Relaxed point defects in CaTi2O5 (Pbam)

Each is one defect in a periodic cell, named by the atoms that it adds and removes. Nearby atoms may have rearranged, and its site needn't be the most stable one. Unless it was free, the lattice is the bulk crystal's, which may come from another functional.

O in place of one Ca atom (Ca7O41Ti16, charge +2), loosely relaxed in r2SCAN:
64
Lattice="7.5587 0 5.8538 -7.5587 0 5.8538 0 -8.5314 5.8538" pbc="T T T"
Ti 0.858 -3.085 2.863
O -1.202 -0.639 2.961
O -0.105 -4.181 4.083
O -3.817 -0.051 4.165
O 3.679 -0.003 4.209
O -2.968 -2.542 4.305
O 0.826 -1.759 4.328
Ti 0.003 -0.11 4.463
O -2.611 -4.727 5.844
Ca -1.084 -2.884 5.772
O -1.237 -0.529 5.847
O 6.375 -0.469 5.842
O 2.487 -3.905 5.909
Ca -4.809 -1.369 5.915
Ca 2.699 -1.392 5.861
O 1.596 -5.047 6.316
O 0.669 -4.63 7.048
Ti -0.01 -8.497 7.24
Ti -3.807 -4.265 7.238
Ti 4.027 -4.203 7.327
O 4.657 -2.486 7.307
O 0.654 -1.895 7.339
O -1.017 -6.832 7.433
O 3.074 -5.99 7.358
O -3.054 -2.481 7.392
O -6.783 -1.72 7.394
O 3.731 -0.049 7.533
O -2.522 -4.819 8.726
O 2.669 -3.576 8.698
O 1.089 -7.76 8.827
Ti -4.671 -7.355 8.751
Ti 2.861 -7.337 8.84
O 4.972 -4.923 8.771
O -4.991 -3.717 8.797
Ti -2.945 -1.227 8.825
Ti 4.648 -1.203 8.804
O -1.201 -0.694 8.847
Ti -0.92 -5.738 8.869
Ti 0.992 -2.843 8.867
O 0.032 -4.256 9.626
O 6.616 -6.794 10.129
O -4.379 -6.078 10.131
O 2.958 -5.998 10.172
Ti -3.698 -4.374 10.168
O -3.115 -2.503 10.23
O -0.912 -6.779 10.303
Ti 3.736 -4.245 10.305
O 0.902 -1.709 10.251
Ca -0.988 -2.81 11.632
O 1.129 -8.095 11.746
O -6.391 -8.001 11.748
Ca -2.827 -7.146 11.709
Ca 4.771 -7.126 11.71
Ca 1.049 -5.731 11.716
O -2.554 -4.707 11.669
O 2.549 -3.775 11.686
Ti -0.137 -8.522 13.146
O -0.848 -6.808 13.214
O 3.003 -6.035 13.217
O 0.029 -4.303 13.315
O -3.793 -8.483 13.432
O 1.146 -7.893 14.613
Ti -0.835 -5.485 14.654
Ti 0.009 -8.367 16.193

O in place of one Ca atom (Ca7O41Ti16, charge -2), loosely relaxed in r2SCAN:
64
Lattice="7.5587 0 5.8538 -7.5587 0 5.8538 0 -8.5314 5.8538" pbc="T T T"
Ti 0.89 -3.079 2.832
O -1.176 -0.689 2.932
O -0.067 -4.199 4.03
O -3.805 -0.081 4.147
O 3.797 -0.032 4.13
O -2.934 -2.531 4.325
O 0.865 -1.75 4.273
Ti 0.04 -0.039 4.401
Ca -1.003 -2.889 5.644
O -2.565 -4.777 5.813
O 2.649 -3.755 5.816
Ca -4.833 -1.435 5.835
Ca 2.803 -1.429 5.815
O -1.14 -0.532 5.821
O 6.365 -0.482 5.803
Ti -0.022 -8.47 7.215
Ti 3.743 -4.29 7.221
Ti 0.036 -0.034 7.239
Ti -3.698 -4.309 7.252
O -2.986 -2.53 7.325
O 4.63 -2.524 7.337
O -6.788 -1.749 7.338
O -1.03 -6.881 7.45
O 3.203 -6.078 7.403
O 0.945 -1.736 7.369
O -3.799 -0.068 7.498
O 3.793 -0.033 7.503
O 0.597 -4.736 7.57
O -0.572 -3.838 7.658
O 1.167 -7.843 8.734
Ti 2.933 -7.354 8.735
O -4.954 -3.684 8.743
Ti -2.871 -1.273 8.745
Ti 4.664 -1.271 8.749
O -1.141 -0.707 8.725
Ti -4.614 -7.349 8.757
Ti -0.833 -5.548 8.78
O -2.581 -4.927 8.769
O 5.022 -4.85 8.755
O 2.658 -3.582 8.789
Ti 0.885 -3.02 8.804
O 6.604 -6.843 10.063
O -4.396 -6.106 10.137
O 0.054 -4.291 10.051
O -2.94 -2.538 10.13
O -0.808 -6.798 10.196
O 3.017 -6.047 10.15
O 0.836 -1.75 10.169
Ti -3.792 -4.338 10.28
Ti 3.786 -4.286 10.258
O 1.223 -8.069 11.662
O -6.397 -8.049 11.689
Ca -2.748 -7.146 11.684
Ca 4.796 -7.14 11.667
Ca 1.063 -5.696 11.68
O -2.569 -4.758 11.685
O 2.624 -3.812 11.685
Ca -1.019 -2.875 11.666
O -0.769 -6.816 13.17
O 3.018 -6.058 13.19
O 0.062 -4.307 13.284
O 1.191 -7.86 14.615
Ti -0.856 -5.487 14.594
Ti 0.01 -8.442 16.135

O in place of one Ca atom (Ca7O41Ti16, charge -4), loosely relaxed in r2SCAN:
64
Lattice="7.5587 0 5.8538 -7.5587 0 5.8538 0 -8.5314 5.8538" pbc="T T T"
Ti 0.817 -3.022 2.905
O -1.232 -0.626 3.044
O -0.217 -4.084 4.097
O -3.027 -2.518 4.325
O 0.916 -1.732 4.343
O -3.958 -0.11 4.259
Ti 0.068 -0.034 4.515
O -2.616 -4.701 5.828
O 2.597 -3.743 5.821
Ca 2.844 -1.431 5.849
Ca -0.954 -2.936 5.943
Ca -4.917 -1.395 5.91
O -1.115 -0.525 5.892
O 6.284 -0.412 5.899
Ti 3.652 -4.278 7.184
Ti -3.797 -4.162 7.239
O -3.067 -2.354 7.239
Ti -0.106 -8.422 7.3
O 3.11 -6.063 7.403
O 4.52 -2.489 7.41
O 0.801 -1.818 7.433
O -6.926 -1.738 7.393
Ti 0.106 -0.016 7.373
O -1.034 -6.794 7.565
O -3.838 -0.001 7.554
O -0.199 -4.254 7.723
O -2.575 -4.359 8.673
O -5.007 -3.54 8.71
O 1.178 -7.916 8.756
Ti 2.891 -7.31 8.778
O 4.958 -4.87 8.772
O 2.501 -3.691 8.784
Ti -2.935 -1.249 8.809
Ti 4.592 -1.19 8.81
O -1.212 -0.658 8.781
Ti 0.76 -3.121 8.857
Ti -4.511 -7.166 8.956
Ti -1.11 -5.522 8.966
O -2.915 -6.355 9.679
O 3.783 -8.483 10.038
O -5.231 -5.794 10.029
O 6.585 -6.804 10.133
O 2.956 -6.017 10.209
Ti -3.872 -4.544 10.191
O -0.108 -4.285 10.168
O -3.061 -2.445 10.215
O 0.662 -1.765 10.245
O -0.541 -6.78 10.332
Ti 3.759 -4.238 10.256
Ca 4.747 -7.068 11.738
Ca 1.052 -5.681 11.749
O -2.647 -4.768 11.706
O 2.536 -3.746 11.653
Ca -1.122 -2.827 11.732
O -6.451 -8.054 11.77
O 1.276 -8.098 11.791
Ca -2.616 -7.182 11.825
O -0.746 -6.798 13.248
O 3.075 -5.961 13.249
O 3.774 -8.492 13.445
O 0.019 -4.299 13.359
O 1.192 -7.947 14.7
Ti -0.895 -5.451 14.683
Ti 0 -8.446 16.186

O in place of one Ca atom (Ca7O41Ti16, charge +1, atomic moments summing to 0.9 μB), loosely relaxed in r2SCAN:
64
Lattice="7.5587 0 5.8538 -7.5587 0 5.8538 0 -8.5314 5.8538" pbc="T T T"
Ti 0.872 -3.064 2.838
O -1.19 -0.669 2.949
O -0.121 -4.118 4.054
O -3.817 -0.056 4.157
O -2.982 -2.513 4.35
O 0.871 -1.739 4.314
Ti 0.023 -0.107 4.443
Ca -1.097 -2.867 5.78
O -1.22 -0.527 5.844
O 6.373 -0.466 5.838
O -2.587 -4.737 5.862
O 2.435 -3.884 5.924
Ca -4.808 -1.403 5.881
Ca 2.741 -1.392 5.857
O 1.313 -4.796 6.066
O 0.576 -4.492 7.083
Ti 0.007 -8.479 7.231
Ti -3.78 -4.275 7.258
O 4.591 -2.519 7.33
O 0.7 -1.854 7.342
O -1.011 -6.833 7.424
Ti 3.935 -4.334 7.37
O -2.974 -2.537 7.404
O -6.775 -1.716 7.372
O 3.222 -6.064 7.458
O 3.75 -0.043 7.522
O -3.851 -0.076 7.578
O 1.085 -7.746 8.818
Ti -4.657 -7.372 8.757
Ti 2.886 -7.335 8.799
O -2.536 -4.859 8.767
O 5.032 -4.825 8.827
O -4.983 -3.704 8.793
O 2.663 -3.598 8.756
Ti -2.933 -1.248 8.827
Ti 4.652 -1.247 8.778
O -1.195 -0.682 8.83
Ti -0.917 -5.743 8.874
Ti 0.989 -2.869 8.852
O 0.024 -4.272 9.649
O 3.743 -8.525 10.053
O 6.643 -6.779 10.126
O -4.418 -6.083 10.145
O 2.999 -6.007 10.191
Ti -3.723 -4.388 10.192
O -3.104 -2.518 10.238
O 0.885 -1.727 10.234
O -0.927 -6.791 10.304
Ti 3.764 -4.258 10.32
O 1.141 -8.075 11.733
O -6.382 -8.017 11.728
Ca -2.851 -7.169 11.739
Ca 4.776 -7.127 11.701
Ca 1.075 -5.718 11.701
O -2.6 -4.716 11.688
O 2.572 -3.787 11.713
Ca -1.057 -2.815 11.665
Ti -0.116 -8.512 13.132
O -0.854 -6.801 13.215
O 3.015 -6.043 13.224
O 0.05 -4.301 13.295
O 1.153 -7.896 14.608
Ti -0.827 -5.461 14.648
Ti 0.003 -8.379 16.181

O in place of one Ca atom (Ca7O41Ti16, charge -1, atomic moments summing to 0.9 μB), loosely relaxed in r2SCAN:
64
Lattice="7.5587 0 5.8538 -7.5587 0 5.8538 0 -8.5314 5.8538" pbc="T T T"
Ti 0.892 -3.079 2.837
O -1.179 -0.7 2.962
O -0.059 -4.178 4.04
O -3.81 -0.058 4.148
O 3.777 -0.016 4.143
O -3.001 -2.516 4.323
O 0.876 -1.741 4.289
Ti 0.054 -0.064 4.415
Ca -1.044 -2.868 5.666
O -2.567 -4.759 5.808
O 2.645 -3.772 5.825
Ca -4.809 -1.422 5.843
Ca 2.777 -1.429 5.834
O -1.166 -0.514 5.826
O 6.369 -0.474 5.806
Ti -0.022 -8.499 7.225
Ti 3.779 -4.289 7.214
Ti -3.697 -4.284 7.253
O -0.033 -4.136 7.326
O -2.927 -2.522 7.329
O 4.617 -2.518 7.345
O -6.79 -1.734 7.344
O 3.254 -6.085 7.423
O 0.596 -5.339 7.382
O 0.836 -1.751 7.377
O -1.119 -6.921 7.49
O -3.825 -0.082 7.516
O 3.763 -0.041 7.509
Ti 2.917 -7.351 8.744
O -2.5 -4.826 8.74
O -4.944 -3.655 8.736
O 2.593 -3.624 8.749
O 1.135 -7.82 8.755
Ti -4.625 -7.344 8.751
Ti -0.863 -5.635 8.847
O 5.023 -4.808 8.773
Ti -2.879 -1.26 8.765
Ti 4.655 -1.257 8.757
O -1.155 -0.676 8.764
Ti 0.926 -2.913 8.859
O 0.054 -4.266 9.918
O 6.59 -6.797 10.089
O -4.347 -6.077 10.101
O 3.006 -6.034 10.158
O -2.961 -2.512 10.155
O 0.868 -1.704 10.202
O -0.844 -6.786 10.253
Ti -3.795 -4.31 10.281
Ti 3.776 -4.284 10.268
O 1.201 -8.057 11.688
O -6.413 -8.011 11.716
Ca -2.788 -7.139 11.7
Ca 4.764 -7.14 11.677
Ca 1.076 -5.679 11.67
O -2.553 -4.733 11.676
O 2.618 -3.797 11.694
Ca -1.032 -2.85 11.661
Ti -0.025 -8.514 13.102
O -0.811 -6.796 13.185
O 3.045 -6.039 13.195
O 0.062 -4.295 13.283
O 1.172 -7.832 14.616
Ti -0.862 -5.451 14.603
Ti -0.006 -8.364 16.147

O in place of one Ca atom (Ca7O41Ti16, charge -3, atomic moments summing to 0.9 μB), loosely relaxed in r2SCAN:
64
Lattice="7.5587 0 5.8538 -7.5587 0 5.8538 0 -8.5314 5.8538" pbc="T T T"
Ti 0.798 -3.017 2.903
O -1.211 -0.64 3.031
O -0.222 -4.088 4.102
O -3.13 -2.463 4.341
O 0.922 -1.738 4.346
Ti 0.076 -0.05 4.506
O -2.654 -4.699 5.83
O 2.582 -3.721 5.859
Ca -4.891 -1.375 5.869
Ca 2.829 -1.412 5.876
O -1.131 -0.529 5.886
O 6.301 -0.417 5.891
Ca -0.965 -2.947 5.954
Ti 3.663 -4.276 7.218
Ti -3.876 -4.17 7.214
Ti -0.064 -8.429 7.289
O -3.03 -2.444 7.316
Ti 0.058 -0.023 7.349
O 3.159 -6.076 7.412
O 4.539 -2.491 7.425
O 0.792 -1.807 7.431
O -6.901 -1.747 7.379
O -0.963 -6.792 7.527
O -3.828 -0.041 7.557
O -0.232 -4.226 7.727
O -2.616 -4.463 8.725
O -5.031 -3.561 8.73
O 1.197 -7.928 8.76
Ti 2.907 -7.323 8.778
O 4.952 -4.83 8.792
O 2.485 -3.708 8.774
Ti -2.931 -1.249 8.833
Ti 4.61 -1.179 8.805
O -1.209 -0.667 8.8
Ti -4.599 -7.19 8.909
Ti -1.035 -5.541 8.941
Ti 0.755 -3.098 8.86
O -2.815 -6.319 9.502
O 3.797 -8.478 10.047
O -3.871 -8.508 10.124
O 6.589 -6.8 10.128
O -5.132 -5.83 10.099
O 2.95 -6.013 10.202
O -0.094 -4.283 10.167
Ti 3.743 -4.249 10.246
O -3.077 -2.46 10.225
O 0.698 -1.752 10.236
O -0.528 -6.79 10.324
Ti -3.924 -4.454 10.257
Ca 1.027 -5.697 11.745
O -2.668 -4.767 11.693
O 2.505 -3.743 11.667
Ca -1.106 -2.828 11.734
O -6.429 -8.059 11.751
O 1.26 -8.103 11.795
Ca -2.643 -7.161 11.793
Ca 4.77 -7.068 11.751
O 3.02 -5.965 13.241
O -0.78 -6.804 13.25
O 3.765 -8.499 13.447
O 0.007 -4.305 13.358
O 1.195 -7.928 14.682
Ti -0.899 -5.444 14.683
Ti -0.013 -8.447 16.192

O in place of one Ti atom (Ca8O41Ti15, charge +2), loosely relaxed in r2SCAN:
64
Lattice="7.5587 0 5.8538 -7.5587 0 5.8538 0 -8.5314 5.8538" pbc="T T T"
O 0.237 -0.377 0.997
Ti 0.808 -3.095 3.018
O -1.195 -0.784 2.997
O 0.036 -4.291 4.187
Ti 0.009 -0.029 4.229
O -3.041 -2.526 4.335
O 0.865 -1.741 4.293
Ca 1.152 -5.732 5.809
Ca -1.105 -2.875 5.811
Ca -4.617 -1.428 5.837
O -1.229 -0.507 5.819
O -2.62 -4.731 5.862
O 2.535 -3.799 5.877
Ca 2.754 -1.397 5.866
O 6.6 -0.498 5.968
O -6.813 -1.694 7.038
Ti -0.048 -0.045 7.116
O -0.559 -6.004 7.329
Ti 3.732 -4.285 7.28
Ti -3.787 -4.245 7.277
O 0.642 -1.907 7.331
O 3 -6.052 7.37
O -0.171 -4.545 7.366
O -2.963 -2.524 7.421
O 4.5 -2.524 7.384
O -3.779 -0.035 7.584
Ti -4.603 -7.305 8.752
Ti 2.919 -7.296 8.821
O -2.669 -4.905 8.838
O 4.977 -4.92 8.793
O 2.524 -3.709 8.778
O -5.033 -3.609 8.771
Ti -2.924 -1.213 8.828
Ti 4.646 -1.222 8.789
O 1.214 -7.778 8.903
Ti 0.909 -2.91 8.876
O -1.144 -0.698 8.896
Ti -0.959 -5.398 9.074
O -3.768 -8.497 10.024
O 3.852 -8.508 10.081
O -0.074 -4.087 10.051
O 1.079 -1.642 10.121
O -0.87 -6.771 10.239
O 6.835 -6.785 10.222
O -4.627 -6.032 10.183
O 2.995 -6.02 10.242
O -3.057 -2.5 10.228
Ti -3.853 -4.259 10.316
Ti 3.742 -4.272 10.31
O 1.167 -8.087 11.707
Ca -2.772 -7.132 11.746
Ca 4.788 -7.072 11.71
O -2.638 -4.756 11.696
O 2.569 -3.772 11.735
O -6.366 -8.19 11.842
Ca 1.075 -5.697 11.756
Ca -1.195 -2.888 11.781
O 2.994 -6.011 13.221
O -0.816 -6.804 13.251
O 3.852 -8.489 13.37
O -0.048 -4.2 13.389
O 1.217 -7.897 14.582
Ti -0.884 -5.496 14.595
Ti 0.064 -8.466 15.94

O in place of one Ti atom (Ca8O41Ti15, charge -2), loosely relaxed in r2SCAN:
64
Lattice="7.5587 0 5.8538 -7.5587 0 5.8538 0 -8.5314 5.8538" pbc="T T T"
Ti 0.912 -3.024 2.902
O -1.195 -0.659 2.901
O -0.009 -4.21 4.181
O -3.784 -0.002 4.165
O 3.813 -0.013 4.196
O -2.996 -2.49 4.342
O 0.788 -1.743 4.326
Ti -0.037 -0.015 4.441
Ca 1.031 -5.651 5.823
Ca -1.127 -2.838 5.763
Ca 2.773 -1.43 5.843
O -2.576 -4.745 5.87
O 2.591 -3.793 5.855
Ca -4.808 -1.422 5.89
O -1.252 -0.464 5.859
O 6.396 -0.436 5.89
O 0.666 -1.9 7.119
Ti 0.017 -8.443 7.26
Ti -3.703 -4.285 7.261
O -0.653 -6.675 7.381
O 2.991 -6.064 7.376
Ti 3.695 -4.245 7.354
O -2.96 -2.502 7.383
O 4.594 -2.506 7.352
O -6.707 -1.709 7.413
O -0.039 -4.17 7.451
O 3.787 -0.006 7.512
O -3.756 -0.019 7.564
O 0.316 -2.88 8.135
Ti -4.634 -7.339 8.774
Ti 2.925 -7.321 8.803
O -2.557 -4.867 8.814
O 4.976 -4.913 8.812
O 2.678 -3.719 8.784
O -4.943 -3.613 8.797
Ti -2.878 -1.243 8.803
Ti 4.649 -1.244 8.76
O -1.158 -0.639 8.8
O 1.208 -7.886 8.852
Ti -0.802 -5.403 8.923
O -0.915 -6.886 10.146
O 6.807 -6.718 10.179
O 2.999 -6.069 10.238
O -4.577 -6.029 10.176
O -0.028 -4.464 10.192
Ti 3.647 -4.235 10.231
O -2.964 -2.502 10.216
Ti -3.73 -4.284 10.336
Ti 0.122 -0.145 10.304
O 0.839 -1.705 10.435
Ca -2.803 -7.114 11.701
Ca 4.876 -7.099 11.677
O -2.593 -4.765 11.712
Ca -0.937 -2.882 11.673
O 1.148 -8.104 11.756
O -6.32 -7.99 11.753
Ca 1.082 -5.695 11.774
O 2.595 -3.798 11.757
Ti -0.107 -8.474 13.142
O -0.825 -6.773 13.215
O 3.027 -6.035 13.247
O 0.054 -4.276 13.397
O 1.211 -7.965 14.593
Ti -0.865 -5.457 14.703

O in place of one Ti atom (Ca8O41Ti15, charge -4), loosely relaxed in r2SCAN:
64
Lattice="7.5587 0 5.8538 -7.5587 0 5.8538 0 -8.5314 5.8538" pbc="T T T"
Ti 0.914 -2.997 2.938
O -1.156 -0.829 3.016
O -0.029 -4.13 4.175
O 1.049 -1.655 4.243
O -3.748 -0.031 4.205
O -3.007 -2.528 4.394
Ca 1.112 -5.643 5.708
O 2.654 -3.797 5.81
Ca 2.913 -1.418 5.788
O -2.636 -4.758 5.861
Ca -4.855 -1.407 5.911
O -1.171 -0.559 5.891
O 6.32 -0.49 5.861
Ca -1.035 -2.978 5.998
O 0.999 -1.85 6.915
Ti -0.13 -8.488 7.311
O 3.015 -6.052 7.337
O -0.029 -4.636 7.343
Ti -3.755 -4.291 7.273
Ti 3.701 -4.228 7.34
Ti 0.003 -0.173 7.345
O -3.013 -2.491 7.389
O 4.646 -2.532 7.364
O -6.765 -1.753 7.378
O -1.118 -6.991 7.539
O 3.812 -0.06 7.547
O -3.814 -0.004 7.535
O 0.001 -1.974 7.945
O 1.138 -7.799 8.766
Ti -4.595 -7.389 8.777
Ti 2.864 -7.281 8.755
Ti -0.741 -5.378 8.805
O 4.959 -4.941 8.805
O -2.531 -4.806 8.767
O -4.956 -3.678 8.795
O 2.676 -3.687 8.759
Ti 4.673 -1.311 8.826
Ti -2.921 -1.187 8.801
O -1.329 -0.375 8.923
O 3.736 -8.507 10.021
O -0.845 -6.907 10.211
O 6.87 -6.639 10.237
O -4.477 -6.061 10.16
O 2.935 -6.048 10.201
O -0.054 -4.448 10.171
Ti 3.615 -4.243 10.24
O -2.955 -2.478 10.2
Ti -3.64 -4.306 10.312
Ti 0.039 -8.522 10.369
Ti 0.073 -0.093 10.355
O 0.83 -1.649 10.458
O 1.205 -8.028 11.735
Ca -2.675 -7.142 11.737
Ca 4.836 -7.096 11.694
O -2.541 -4.775 11.708
Ca -0.87 -2.892 11.657
O -6.43 -7.949 11.826
Ca 0.97 -5.721 11.766
O 2.55 -3.801 11.751
O -0.77 -6.805 13.261
O 3.039 -6.073 13.252
O 0.04 -4.287 13.399
O 1.244 -7.995 14.637
Ti -0.868 -5.486 14.642

O in place of one Ti atom (Ca8O41Ti15, charge -6), loosely relaxed in r2SCAN:
64
Lattice="7.5587 0 5.8538 -7.5587 0 5.8538 0 -8.5314 5.8538" pbc="T T T"
Ti 0.908 -2.989 2.967
O -1.117 -0.851 3.013
O -0.058 -4.062 4.18
O -3.737 -0.067 4.197
O 1.112 -1.669 4.28
O -3.037 -2.56 4.366
Ca 1.177 -5.611 5.712
O 2.689 -3.798 5.801
Ca 2.898 -1.393 5.804
O -1.111 -0.598 5.819
O -2.71 -4.78 5.872
Ca -1.168 -3.023 5.933
Ca -4.882 -1.395 5.864
O 6.36 -0.463 5.923
Ti -3.913 -4.314 7.241
Ti -0.063 -8.472 7.347
O 3.091 -6.079 7.326
O 0.002 -4.605 7.317
Ti 3.731 -4.265 7.321
O -3.462 -2.518 7.321
O 1.264 -1.645 7.311
O 4.659 -2.533 7.365
O -6.717 -1.752 7.373
Ti 0.02 -0.478 7.466
O -3.632 -0.004 7.492
O -1.058 -6.967 7.563
O 3.891 -0.015 7.552
O -1.143 -2.021 7.909
O -2.555 -4.794 8.684
O 2.666 -3.751 8.72
Ti -2.683 -1.306 8.654
O 1.244 -7.871 8.767
Ti -4.595 -7.386 8.779
Ti 2.991 -7.388 8.758
Ti -0.748 -5.329 8.769
O 4.973 -4.941 8.814
Ti 4.704 -1.306 8.813
O -5.035 -3.826 8.875
O -1.253 -0.086 9.069
O 3.862 -8.529 9.999
O -2.916 -2.508 10.144
O -0.762 -6.875 10.196
O -4.382 -6.099 10.174
O 2.966 -6.096 10.165
O -0.086 -4.401 10.15
Ti 3.575 -4.292 10.21
O 6.942 -6.513 10.331
Ti -3.598 -4.293 10.284
Ti 0.118 -8.52 10.419
O 0.797 -1.596 10.387
Ca -0.844 -2.838 11.638
O 1.24 -8.026 11.741
Ca -2.604 -7.155 11.719
Ca 4.873 -7.111 11.69
O -2.503 -4.763 11.691
O 2.437 -3.875 11.665
Ca 0.876 -5.755 11.758
O -6.371 -7.916 11.875
O -0.783 -6.72 13.245
O 2.932 -6.101 13.234
O 0.024 -4.241 13.402
Ti -0.851 -5.496 14.623
O 1.247 -7.901 14.689
Ti 0.078 -8.525 16.225

O in place of one Ti atom (Ca8O41Ti15, charge +3, atomic moments summing to 0.8 μB), loosely relaxed in r2SCAN:
64
Lattice="7.5587 0 5.8538 -7.5587 0 5.8538 0 -8.5314 5.8538" pbc="T T T"
O 0.237 -0.373 1.008
Ti 0.824 -3.095 3.002
O -1.207 -0.73 3.013
O 0.047 -4.274 4.185
O -3.025 -2.526 4.33
O 0.869 -1.717 4.271
Ti 0.006 -0.032 4.252
Ca 1.216 -5.767 5.677
Ca -1.118 -2.834 5.766
Ca -4.604 -1.421 5.847
O -1.237 -0.505 5.822
O -2.586 -4.743 5.86
O 2.536 -3.811 5.853
Ca 2.74 -1.411 5.856
O 6.6 -0.49 5.981
O -6.814 -1.683 7.046
Ti -0.064 -0.037 7.126
O -0.504 -6.137 7.342
O -0.148 -4.825 7.346
Ti 3.725 -4.275 7.28
Ti -3.778 -4.246 7.262
O 0.6 -1.947 7.348
O 2.981 -6.047 7.358
O -2.941 -2.524 7.411
O 4.495 -2.527 7.377
O -3.803 -0.032 7.581
Ti -4.602 -7.322 8.74
Ti 2.873 -7.29 8.801
O -2.612 -4.903 8.816
O 4.975 -4.915 8.777
O 2.523 -3.693 8.782
O -5.016 -3.607 8.758
Ti -2.941 -1.213 8.816
Ti 4.648 -1.218 8.785
O 1.127 -7.65 8.91
Ti 0.94 -2.83 8.933
O -1.157 -0.681 8.91
Ti -0.956 -5.436 9.175
O -3.776 -8.508 10.015
O -0.076 -4.064 10.017
O 3.789 -8.525 10.061
O 6.826 -6.754 10.243
O -4.569 -6.029 10.153
O 3.008 -6.021 10.227
O -3.041 -2.498 10.225
O 1.108 -1.592 10.171
Ti 3.765 -4.275 10.296
Ti -3.833 -4.243 10.304
O -0.894 -6.751 10.358
O 1.169 -8.093 11.728
Ca 4.7 -7.104 11.668
O -2.635 -4.743 11.695
O 2.591 -3.775 11.726
Ca -2.802 -7.135 11.765
Ca 1.107 -5.706 11.785
Ca -1.195 -2.873 11.799
O -6.373 -8.186 11.857
O 3.02 -6.012 13.216
O -0.823 -6.809 13.27
O 3.826 -8.51 13.359
O -0.037 -4.199 13.382
O 1.204 -7.883 14.596
Ti -0.881 -5.477 14.589
Ti 0.034 -8.434 15.955

O in place of one Ti atom (Ca8O41Ti15, charge +1, atomic moments summing to 0.9 μB), loosely relaxed in r2SCAN:
64
Lattice="7.5587 0 5.8538 -7.5587 0 5.8538 0 -8.5314 5.8538" pbc="T T T"
O 0.614 -0.349 1.204
Ti 0.829 -3.081 3.045
O -1.127 -0.82 2.984
O 0.032 -4.257 4.208
O -2.98 -2.531 4.313
O 0.922 -1.703 4.301
Ti -0.009 -0.03 4.306
O 6.198 -0.496 5.621
Ca 1.155 -5.768 5.77
Ca -4.547 -1.442 5.765
O -1.189 -0.496 5.846
O -2.614 -4.741 5.871
O 2.539 -3.805 5.865
Ca -1.101 -2.867 5.859
Ca 2.789 -1.397 5.865
O -6.493 -1.615 7.183
Ti 0.009 -0.012 7.201
O -0.601 -6.061 7.266
O -0.166 -4.618 7.34
Ti -3.816 -4.277 7.266
Ti 3.723 -4.273 7.274
O 2.989 -6.031 7.369
O -3.002 -2.525 7.395
O 4.5 -2.515 7.377
O 0.646 -1.938 7.369
O -3.837 -0.023 7.554
O -1.209 -0.643 8.748
Ti -4.656 -7.348 8.758
Ti 2.886 -7.279 8.831
O -2.651 -4.906 8.811
O 4.984 -4.914 8.774
O -5.035 -3.651 8.776
O 2.539 -3.672 8.805
Ti -2.953 -1.206 8.79
Ti 4.698 -1.205 8.761
Ti 0.899 -2.917 8.923
O 1.15 -7.598 9.006
Ti -0.96 -5.47 9.034
O -3.73 -8.52 10.012
O 3.749 -8.528 10.035
O -0.08 -4.164 10.031
O -0.959 -6.802 10.248
O 6.84 -6.731 10.192
O -4.604 -6.05 10.183
O 3.035 -6.011 10.238
O -3.071 -2.524 10.181
O 0.905 -1.708 10.23
Ti -3.829 -4.277 10.308
Ti 3.786 -4.27 10.303
Ti -0.198 -0.018 10.276
O 1.192 -8.082 11.731
Ca 4.795 -7.116 11.68
Ca 1.066 -5.685 11.738
O -2.629 -4.74 11.707
O 2.575 -3.772 11.704
Ca -1.195 -2.795 11.749
Ca -2.78 -7.13 11.756
O -6.302 -8.234 11.85
O -0.753 -6.744 13.224
O 2.944 -6.01 13.228
O 3.851 -8.488 13.369
O -0.052 -4.109 13.395
O 1.216 -7.976 14.613
Ti -0.864 -5.47 14.595

O in place of one Ti atom (Ca8O41Ti15, charge -1, atomic moments summing to 0.9 μB), loosely relaxed in r2SCAN:
64
Lattice="7.5587 0 5.8538 -7.5587 0 5.8538 0 -8.5314 5.8538" pbc="T T T"
Ti 0.92 -3.02 2.893
O -1.17 -0.678 2.926
O -0.013 -4.188 4.191
O -3.038 -2.481 4.328
O 0.819 -1.744 4.356
Ti -0.001 -0.057 4.48
Ca -1.193 -2.83 5.691
Ca 1.051 -5.682 5.781
Ca 2.858 -1.404 5.813
O -2.575 -4.732 5.858
O 2.579 -3.78 5.859
Ca -4.805 -1.424 5.877
O -1.223 -0.501 5.911
O 6.401 -0.44 5.908
O 0.675 -2.02 7.146
Ti 0.024 -8.452 7.273
Ti -3.7 -4.286 7.255
Ti 3.7 -4.235 7.34
O 4.589 -2.498 7.344
O -0.626 -6.649 7.389
O 2.982 -6.058 7.377
O -2.941 -2.505 7.38
O -6.683 -1.689 7.431
O -0.041 -4.103 7.468
O -3.774 -0.019 7.56
O 0.414 -2.948 8.077
Ti -4.643 -7.332 8.766
Ti 2.915 -7.309 8.807
O -2.561 -4.872 8.816
O 4.965 -4.89 8.816
O 2.646 -3.713 8.765
O -4.94 -3.608 8.788
Ti -2.881 -1.234 8.786
Ti 4.666 -1.237 8.754
O -1.145 -0.655 8.784
O 1.186 -7.86 8.894
Ti -0.849 -5.524 9.005
O -3.787 -8.529 10.004
O 3.831 -8.524 10.039
O -0.987 -6.935 10.198
O 6.817 -6.718 10.156
O 2.997 -6.06 10.236
O -4.592 -6.023 10.169
O 0.002 -4.505 10.156
Ti 3.617 -4.227 10.223
O -2.967 -2.495 10.204
Ti -3.742 -4.28 10.327
Ti 0.122 -0.149 10.317
O 0.817 -1.722 10.406
Ca -2.856 -7.12 11.705
Ca 4.888 -7.083 11.674
O -2.602 -4.762 11.705
Ca -0.942 -2.903 11.661
O 1.155 -8.1 11.789
O -6.315 -8.011 11.76
Ca 1.11 -5.681 11.777
O 2.59 -3.79 11.759
Ti -0.144 -8.363 13.169
O -0.85 -6.721 13.193
O 3.027 -6.029 13.242
O 3.809 -8.523 13.369
O 0.052 -4.265 13.407
O 1.211 -7.993 14.583
Ti -0.873 -5.418 14.727
